Relaxed structures from a DFT study of N on Si's site at the Frank partial of interstitial type in Si (Fd-3m)

They can include metastable forms and reference structures, such as a clean host or a free molecule. Learned potentials proposed many of the starting structures, and made any amorphous part.

The defect in the dipole's cell (NSi623, charge +1), relaxed in r2SCAN:
624
Lattice="20.0514 -20.3168 -0.0005 20.2121 20.3168 -0.0013 0 0 15.3992" pbc="T T T"
Si 25.357 -12.394 0.018
Si 18.653 -9.753 0.02
Si 14.118 -9.164 0.009
Si 20.903 -9.005 0.038
Si 14.136 -6.771 0.045
Si 25.565 6.783 0.044
Si 18.795 9.021 0.034
Si 25.58 9.177 0.004
Si 21.043 9.769 0.016
Si 14.326 12.408 0.009
Si 25.372 -10.05 0.055
Si 27.656 -9.523 0.096
Si 27.652 -7.14 0.11
Si 20.931 -6.653 0.076
Si 29.918 -6.579 0.125
Si 23.212 -5.965 0.092
Si 16.372 -5.897 0.067
Si 23.261 -3.588 0.129
Si 16.387 -3.517 0.116
Si 11.799 -2.814 0.121
Si 18.667 -2.737 0.124
Si 21.044 2.749 0.124
Si 27.91 2.826 0.132
Si 23.324 3.529 0.114
Si 16.453 3.604 0.136
Si 23.331 5.91 0.066
Si 16.493 5.981 0.095
Si 9.775 6.558 0.128
Si 18.773 6.669 0.075
Si 12.04 7.14 0.115
Si 12.035 9.522 0.096
Si 14.316 10.062 0.052
Si 29.919 -4.191 0.16
Si 25.555 -2.885 0.15
Si 25.628 -0.468 0.23
Si 18.724 -0.365 0.187
Si 21.006 0.377 0.183
Si 14.166 2.893 0.164
Si 9.756 4.161 0.174
Si 27.931 0.318 0.342
Si 14.177 0.472 0.277
Si 11.914 -0.297 0.425
Si 8.291 -1.341 1.469
Si 33.495 -1.126 1.47
Si 6.002 -1.139 1.593
Si 33.815 1.11 1.558
Si 19.735 -19.147 1.745
Si 35.671 -1.923 1.659
Si 5.946 1.123 1.652
Si 3.836 1.955 1.735
Si 37.8 1.985 1.727
Si 22.073 18.346 1.726
Si 19.925 19.159 1.739
Si 17.561 -15.991 1.84
Si 6.382 -4.769 1.839
Si 33.291 -4.672 1.842
Si 35.593 -4.23 1.843
Si 8.501 -3.636 1.84
Si 19.928 15.213 1.844
Si 22.123 16.005 1.831
Si 24.115 -16.063 1.868
Si 19.756 -15.2 1.855
Si 26.441 -13.254 1.942
Si 13.099 -13.148 1.886
Si 19.755 -12.868 1.9
Si 15.284 -12.204 1.897
Si 21.991 -12.141 1.919
Si 15.282 -9.853 1.932
Si 10.81 -9.573 1.899
Si 17.511 -9.006 1.949
Si 10.856 -7.193 1.892
Si 6.36 4.737 1.896
Si 33.351 4.857 1.857
Si 28.838 7.21 1.906
Si 22.194 9.03 1.944
Si 28.889 9.592 1.898
Si 24.422 9.886 1.926
Si 17.699 12.155 1.911
Si 24.429 12.244 1.885
Si 19.934 12.882 1.891
Si 26.612 13.221 1.868
Si 13.23 13.3 1.912
Si 28.738 -10.442 2.025
Si 22.014 -9.804 1.96
Si 24.291 -9.177 1.982
Si 30.995 -7.501 2.033
Si 24.316 -6.81 2.016
Si 17.527 -6.646 1.988
Si 26.599 -6.193 2.039
Si 12.979 -6.031 1.973
Si 19.79 -5.875 2.004
Si 12.969 -3.594 2.036
Si 19.825 -3.511 2.043
Si 15.231 -2.736 2.048
Si 24.479 2.747 2.046
Si 19.889 3.529 2.044
Si 26.73 3.612 2.038
Si 31.194 3.854 1.962
Si 19.916 5.893 2.003
Si 26.719 6.048 1.976
Si 13.107 6.205 2.043
Si 22.179 6.668 1.986
Si 15.386 6.828 2.016
Si 8.693 7.495 2.038
Si 15.405 9.193 1.977
Si 17.681 9.819 1.956
Si 10.954 10.438 2.026
Si 26.64 -3.778 2.074
Si 28.923 -3.132 2.114
Si 22.117 -2.783 2.057
Si 22.174 -0.408 2.1
Si 24.463 0.349 2.137
Si 17.58 0.422 2.118
Si 31.718 1.659 2.065
Si 17.599 2.798 2.063
Si 10.79 3.153 2.134
Si 13.07 3.797 2.08
Si 15.31 -0.341 2.174
Si 28.863 -0.662 2.372
Si 10.874 0.714 2.426
Si 8.819 -0.072 3.333
Si 5.026 -1.931 3.541
Si 32.529 -1.575 3.535
Si 30.856 0.082 3.454
Si 2.87 -1.161 3.639
Si 36.749 -1.154 3.594
Si 36.816 1.158 3.645
Si 7.144 1.593 3.574
Si 34.665 1.953 3.57
Si 18.859 18.354 3.635
Si 20.751 -18.342 3.674
Si 2.837 1.152 3.659
Si 20.83 -16 3.775
Si 23.047 -15.263 3.796
Si 16.473 -15.222 3.773
Si 16.434 -12.898 3.818
Si 23.078 -12.949 3.841
Si 18.648 -12.094 3.83
Si 11.955 -10.215 3.831
Si 9.707 -6.54 3.807
Si 5.178 -4.221 3.756
Si 9.725 -4.15 3.789
Si 32.236 -3.86 3.8
Si 7.442 3.878 3.818
Si 34.514 4.243 3.769
Si 32.123 7.741 3.818
Si 27.74 10.248 3.826
Si 21.048 12.11 3.82
Si 14.321 12.421 3.84
Si 27.783 12.613 3.799
Si 23.261 12.917 3.807
Si 16.602 12.968 3.824
Si 23.221 15.238 3.761
Si 16.624 15.284 3.773
Si 18.843 16.013 3.757
Si 25.357 -12.393 3.868
Si 25.373 -10.049 3.905
Si 18.652 -9.753 3.871
Si 27.657 -9.521 3.946
Si 14.12 -9.155 3.862
Si 20.902 -9.006 3.888
Si 14.137 -6.765 3.897
Si 20.927 -6.654 3.926
Si 23.207 -5.967 3.944
Si 16.374 -5.894 3.918
Si 29.918 4.247 3.885
Si 23.329 5.91 3.916
Si 16.495 5.98 3.944
Si 29.966 6.619 3.853
Si 18.774 6.668 3.925
Si 25.561 6.788 3.897
Si 18.796 9.019 3.883
Si 25.579 9.18 3.856
Si 12.036 9.521 3.946
Si 21.045 9.769 3.866
Si 14.314 10.07 3.892
Si 27.654 -7.138 3.961
Si 29.915 -6.555 3.968
Si 29.931 -4.154 4.01
Si 23.253 -3.59 3.982
Si 16.389 -3.514 3.966
Si 25.541 -2.882 4.008
Si 11.8 -2.814 3.971
Si 18.669 -2.735 3.972
Si 18.732 -0.364 4.03
Si 21.017 0.378 4.021
Si 21.043 2.75 3.973
Si 27.889 2.847 3.981
Si 14.167 2.893 4.014
Si 23.32 3.529 3.965
Si 16.454 3.603 3.985
Si 9.755 4.161 4.024
Si 9.775 6.558 3.978
Si 12.04 7.139 3.965
Si 25.55 -0.46 4.113
Si 14.179 0.471 4.127
Si 11.916 -0.297 4.275
Si 27.813 0.323 4.253
Si 8.289 -1.343 5.321
Si 6 -1.139 5.445
Si 31.387 1.384 5.412
Si 33.737 -1.109 5.464
Si 5.941 1.122 5.504
Si 33.672 1.151 5.461
Si 19.738 -19.153 5.591
Si 35.841 -1.943 5.571
Si 3.83 1.953 5.588
Si 37.806 1.982 5.587
Si 22.052 18.347 5.559
Si 19.895 19.152 5.563
Si 24.113 -16.064 5.718
Si 17.56 -15.993 5.692
Si 19.756 -15.203 5.705
Si 13.085 -13.194 5.733
Si 15.268 -12.223 5.748
Si 10.855 -7.187 5.745
Si 6.383 -4.773 5.693
Si 33.324 -4.729 5.724
Si 35.617 -4.243 5.704
Si 8.501 -3.638 5.692
Si 31.188 3.684 5.737
Si 6.358 4.737 5.746
Si 33.311 4.797 5.706
Si 24.429 12.243 5.738
Si 19.932 12.884 5.737
Si 26.614 13.216 5.724
Si 19.925 15.216 5.689
Si 22.12 16.006 5.676
Si 26.439 -13.254 5.792
Si 19.754 -12.871 5.751
Si 21.989 -12.144 5.769
Si 15.276 -9.867 5.782
Si 22.011 -9.808 5.81
Si 10.807 -9.564 5.756
Si 24.286 -9.183 5.832
Si 17.505 -9.014 5.799
Si 17.522 -6.652 5.839
Si 12.979 -6.027 5.826
Si 26.713 6.056 5.832
Si 22.18 6.666 5.839
Si 28.82 7.246 5.784
Si 22.194 9.029 5.795
Si 15.405 9.196 5.82
Si 28.879 9.616 5.764
Si 17.68 9.822 5.801
Si 24.423 9.886 5.78
Si 17.697 12.158 5.753
Si 13.247 13.261 5.776
Si 28.738 -10.443 5.875
Si 30.998 -7.494 5.877
Si 24.308 -6.819 5.866
Si 26.588 -6.204 5.889
Si 19.785 -5.879 5.855
Si 26.624 -3.796 5.924
Si 12.97 -3.592 5.886
Si 19.819 -3.515 5.894
Si 22.108 -2.786 5.91
Si 15.233 -2.735 5.898
Si 17.6 2.799 5.913
Si 24.469 2.75 5.902
Si 19.889 3.528 5.896
Si 26.723 3.618 5.9
Si 13.071 3.797 5.929
Si 19.918 5.892 5.854
Si 13.107 6.204 5.892
Si 15.386 6.83 5.863
Si 8.692 7.494 5.887
Si 10.953 10.442 5.872
Si 28.9 -3.152 5.972
Si 22.141 -0.409 5.962
Si 15.315 -0.34 6.022
Si 17.587 0.422 5.966
Si 24.408 0.354 6.012
Si 10.791 3.153 5.984
Si 28.82 -0.711 6.256
Si 10.876 0.714 6.275
Si 8.82 -0.072 7.181
Si 30.845 0.069 7.23
Si 5.009 -1.929 7.387
Si 32.524 -1.589 7.376
Si 7.147 1.593 7.421
Si 34.656 1.948 7.4
Si 20.734 -18.346 7.532
Si 2.847 -1.163 7.483
Si 36.843 -1.142 7.497
Si 2.824 1.15 7.511
Si 36.805 1.169 7.501
Si 18.924 18.352 7.515
Si 20.823 -16.004 7.627
Si 23.042 -15.266 7.646
Si 16.466 -15.225 7.624
Si 5.174 -4.218 7.605
Si 9.726 -4.15 7.642
Si 32.242 -3.875 7.646
Si 34.51 4.236 7.619
Si 23.217 15.242 7.61
Si 16.64 15.271 7.63
Si 18.855 16.01 7.613
Si 23.075 -12.952 7.691
Si 16.432 -12.903 7.667
Si 25.355 -12.396 7.718
Si 18.644 -12.097 7.68
Si 11.956 -10.228 7.679
Si 18.65 -9.757 7.721
Si 14.117 -9.162 7.711
Si 20.898 -9.009 7.738
Si 14.136 -6.77 7.747
Si 9.707 -6.541 7.663
Si 7.442 3.878 7.667
Si 29.957 4.176 7.682
Si 29.986 6.565 7.68
Si 32.122 7.724 7.661
Si 18.794 9.022 7.731
Si 25.579 9.179 7.712
Si 21.043 9.77 7.715
Si 14.319 10.054 7.746
Si 27.74 10.247 7.697
Si 21.044 12.112 7.669
Si 14.333 12.397 7.701
Si 27.784 12.613 7.661
Si 23.257 12.919 7.656
Si 16.611 12.957 7.678
Si 25.37 -10.052 7.754
Si 27.655 -9.525 7.796
Si 27.652 -7.143 7.81
Si 20.923 -6.658 7.776
Si 29.916 -6.564 7.817
Si 23.202 -5.972 7.795
Si 16.372 -5.897 7.768
Si 23.246 -3.596 7.833
Si 16.387 -3.517 7.817
Si 11.8 -2.814 7.822
Si 18.667 -2.737 7.825
Si 21.041 2.75 7.827
Si 27.895 2.823 7.827
Si 23.319 3.529 7.823
Si 16.454 3.605 7.835
Si 23.329 5.91 7.772
Si 16.494 5.983 7.793
Si 9.775 6.558 7.827
Si 18.773 6.67 7.774
Si 25.562 6.785 7.759
Si 12.04 7.139 7.813
Si 12.036 9.521 7.792
Si 29.934 -4.169 7.858
Si 25.532 -2.89 7.858
Si 18.724 -0.365 7.888
Si 21.005 0.378 7.888
Si 14.168 2.893 7.864
Si 9.755 4.161 7.873
Si 25.522 -0.468 7.968
Si 14.181 0.472 7.976
Si 11.917 -0.297 8.124
Si 27.775 0.3 8.105
Si 8.281 -1.341 9.167
Si 31.374 1.358 9.194
Si 5.991 -1.138 9.29
Si 33.737 -1.12 9.293
Si 5.944 1.124 9.349
Si 33.658 1.142 9.284
Si 35.841 -1.951 9.418
Si 3.833 1.953 9.433
Si 22.069 18.349 9.429
Si 19.92 19.158 9.445
Si 19.721 -19.148 9.458
Si 17.55 -15.997 9.546
Si 6.379 -4.767 9.543
Si 8.498 -3.635 9.541
Si 37.781 1.978 9.451
Si 19.928 15.215 9.546
Si 22.122 16.007 9.531
Si 24.113 -16.065 9.567
Si 19.747 -15.206 9.558
Si 26.44 -13.255 9.641
Si 13.08 -13.207 9.58
Si 19.75 -12.874 9.601
Si 15.263 -12.23 9.596
Si 21.985 -12.147 9.62
Si 15.273 -9.873 9.632
Si 10.81 -9.582 9.607
Si 17.502 -9.017 9.649
Si 10.856 -7.2 9.596
Si 33.332 -4.74 9.567
Si 35.623 -4.25 9.551
Si 31.191 3.648 9.574
Si 6.358 4.736 9.595
Si 33.303 4.785 9.553
Si 28.855 7.179 9.635
Si 22.191 9.031 9.646
Si 28.895 9.569 9.618
Si 24.419 9.888 9.631
Si 17.7 12.154 9.609
Si 24.425 12.246 9.588
Si 19.933 12.883 9.591
Si 26.608 13.223 9.576
Si 13.25 13.252 9.625
Si 28.738 -10.444 9.724
Si 22.008 -9.812 9.66
Si 24.283 -9.187 9.682
Si 31.001 -7.502 9.724
Si 24.305 -6.824 9.715
Si 17.521 -6.655 9.689
Si 26.585 -6.211 9.738
Si 12.978 -6.034 9.676
Si 19.784 -5.881 9.705
Si 12.969 -3.596 9.737
Si 19.818 -3.517 9.746
Si 15.231 -2.737 9.749
Si 19.888 3.529 9.748
Si 19.915 5.894 9.705
Si 26.725 6.034 9.684
Si 13.107 6.205 9.742
Si 22.177 6.668 9.69
Si 15.386 6.828 9.716
Si 8.692 7.493 9.737
Si 15.405 9.193 9.678
Si 17.681 9.818 9.654
Si 10.954 10.437 9.721
Si 26.621 -3.806 9.77
Si 28.898 -3.172 9.815
Si 22.107 -2.787 9.762
Si 22.147 -0.411 9.824
Si 17.58 0.422 9.82
Si 24.477 2.742 9.753
Si 17.599 2.799 9.764
Si 10.791 3.153 9.833
Si 26.736 3.594 9.75
Si 13.07 3.797 9.779
Si 15.311 -0.341 9.875
Si 24.421 0.347 9.882
Si 28.816 -0.742 10.081
Si 10.874 0.714 10.123
Si 8.817 -0.072 11.028
Si 30.851 0.037 11.011
Si 5.021 -1.927 11.242
Si 32.54 -1.607 11.201
Si 2.864 -1.161 11.344
Si 7.144 1.593 11.271
Si 34.585 1.939 11.251
Si 20.755 -18.343 11.375
Si 36.808 -1.145 11.359
Si 2.839 1.152 11.359
Si 36.751 1.169 11.361
Si 18.9 18.356 11.374
Si 20.828 -16.001 11.475
Si 23.045 -15.264 11.496
Si 16.451 -15.231 11.476
Si 23.077 -12.95 11.54
Si 16.424 -12.909 11.518
Si 18.639 -12.101 11.53
Si 11.958 -10.243 11.531
Si 9.705 -6.542 11.508
Si 5.174 -4.216 11.457
Si 9.725 -4.15 11.489
Si 32.253 -3.886 11.484
Si 7.442 3.878 11.516
Si 34.49 4.228 11.475
Si 32.124 7.704 11.514
Si 27.743 10.239 11.533
Si 21.045 12.111 11.522
Si 27.785 12.607 11.503
Si 23.257 12.92 11.508
Si 16.608 12.957 11.531
Si 23.219 15.241 11.463
Si 16.636 15.27 11.483
Si 18.85 16.012 11.466
Si 25.357 -12.395 11.567
Si 25.372 -10.051 11.604
Si 18.648 -9.76 11.57
Si 27.657 -9.525 11.646
Si 14.116 -9.169 11.561
Si 20.897 -9.011 11.588
Si 14.136 -6.775 11.597
Si 20.924 -6.659 11.626
Si 23.204 -5.972 11.644
Si 16.37 -5.9 11.618
Si 30 4.077 11.562
Si 23.331 5.909 11.619
Si 16.493 5.981 11.645
Si 30.017 6.496 11.551
Si 18.772 6.669 11.626
Si 25.566 6.782 11.6
Si 18.794 9.021 11.584
Si 25.58 9.176 11.558
Si 12.036 9.521 11.644
Si 21.042 9.77 11.566
Si 14.317 10.061 11.602
Si 14.328 12.408 11.561
Si 27.655 -7.143 11.657
Si 29.921 -6.571 11.663
Si 29.946 -4.18 11.699
Si 23.251 -3.596 11.682
Si 16.386 -3.519 11.667
Si 25.538 -2.89 11.706
Si 11.799 -2.814 11.671
Si 18.666 -2.738 11.675
Si 18.722 -0.365 11.739
Si 21.002 0.377 11.739
Si 21.044 2.75 11.677
Si 27.915 2.783 11.674
Si 14.166 2.893 11.714
Si 23.324 3.528 11.67
Si 16.453 3.604 11.686
Si 9.755 4.16 11.723
Si 9.775 6.558 11.677
Si 12.039 7.139 11.663
Si 25.577 -0.473 11.832
Si 14.177 0.472 11.826
Si 11.914 -0.297 11.974
Si 27.872 0.261 11.989
Si 8.291 -1.341 13.018
Si 6.002 -1.137 13.144
Si 33.719 -1.133 13.139
Si 31.285 1.015 13.169
Si 5.946 1.124 13.203
Si 33.607 1.122 13.152
Si 19.739 -19.149 13.291
Si 35.826 -1.958 13.295
Si 3.836 1.954 13.286
Si 37.808 1.984 13.268
Si 22.065 18.348 13.278
Si 19.914 19.157 13.295
Si 24.115 -16.063 13.417
Si 17.558 -15.991 13.388
Si 19.754 -15.2 13.405
Si 19.755 -12.869 13.448
Si 15.248 -12.252 13.447
Si 10.809 -9.576 13.449
Si 10.855 -7.196 13.442
Si 6.381 -4.769 13.39
Si 33.313 -4.71 13.432
Si 35.613 -4.256 13.407
Si 8.5 -3.635 13.39
Si 6.36 4.737 13.445
Si 33.253 4.713 13.409
Si 33.273 7.061 13.433
Si 24.428 12.245 13.436
Si 19.932 12.884 13.442
Si 26.611 13.222 13.419
Si 19.927 15.215 13.396
Si 22.121 16.007 13.381
Si 26.44 -13.254 13.491
Si 21.99 -12.142 13.468
Si 15.267 -9.888 13.481
Si 22.014 -9.806 13.509
Si 24.29 -9.179 13.531
Si 17.498 -9.024 13.499
Si 17.519 -6.66 13.538
Si 12.978 -6.032 13.523
Si 31.168 3.417 13.485
Si 26.726 6.035 13.526
Si 22.178 6.668 13.537
Si 28.852 7.186 13.462
Si 22.193 9.03 13.494
Si 15.405 9.194 13.529
Si 28.894 9.575 13.456
Si 17.68 9.82 13.506
Si 24.42 9.887 13.477
Si 17.698 12.155 13.461
Si 13.242 13.274 13.488
Si 28.739 -10.443 13.574
Si 30.998 -7.5 13.578
Si 24.317 -6.814 13.564
Si 26.599 -6.197 13.585
Si 19.784 -5.883 13.555
Si 26.64 -3.787 13.616
Si 12.968 -3.595 13.585
Si 19.819 -3.518 13.595
Si 22.11 -2.787 13.61
Si 15.23 -2.736 13.598
Si 24.486 2.743 13.6
Si 17.598 2.799 13.614
Si 19.887 3.529 13.596
Si 26.749 3.596 13.582
Si 13.07 3.798 13.629
Si 19.916 5.893 13.554
Si 13.106 6.205 13.592
Si 15.385 6.829 13.566
Si 8.693 7.494 13.587
Si 10.954 10.439 13.573
Si 28.931 -3.173 13.659
Si 22.152 -0.411 13.668
Si 15.309 -0.341 13.724
Si 24.43 0.346 13.714
Si 17.578 0.422 13.67
Si 10.791 3.153 13.683
Si 29.116 -0.749 13.971
Si 10.876 0.715 13.974
N 30.845 -0.351 14.268
Si 32.219 -1.416 14.859
Si 8.821 -0.072 14.88
Si 34.663 1.971 15.04
Si 5.023 -1.928 15.09
Si 7.149 1.594 15.122
Si 20.747 -18.342 15.224
Si 2.866 -1.161 15.191
Si 36.812 -1.136 15.21
Si 2.834 1.153 15.21
Si 36.808 1.176 15.179
Si 18.9 18.353 15.228
Si 20.829 -16 15.324
Si 23.046 -15.263 15.345
Si 16.47 -15.22 15.322
Si 5.176 -4.218 15.305
Si 9.725 -4.15 15.338
Si 32.19 -3.754 15.296
Si 34.509 4.251 15.308
Si 27.784 12.611 15.347
Si 23.22 15.24 15.311
Si 16.631 15.273 15.337
Si 18.847 16.01 15.316
Si 16.434 -12.898 15.364
Si 23.077 -12.949 15.39
Si 18.648 -12.093 15.378
Si 11.955 -10.231 15.373
Si 9.706 -6.541 15.356
Si 7.443 3.879 15.367
Si 29.973 4.119 15.38
Si 30.002 6.532 15.384
Si 32.124 7.719 15.357
Si 27.74 10.245 15.373
Si 21.046 12.11 15.37
Si 23.259 12.918 15.356
Si 16.607 12.959 15.384
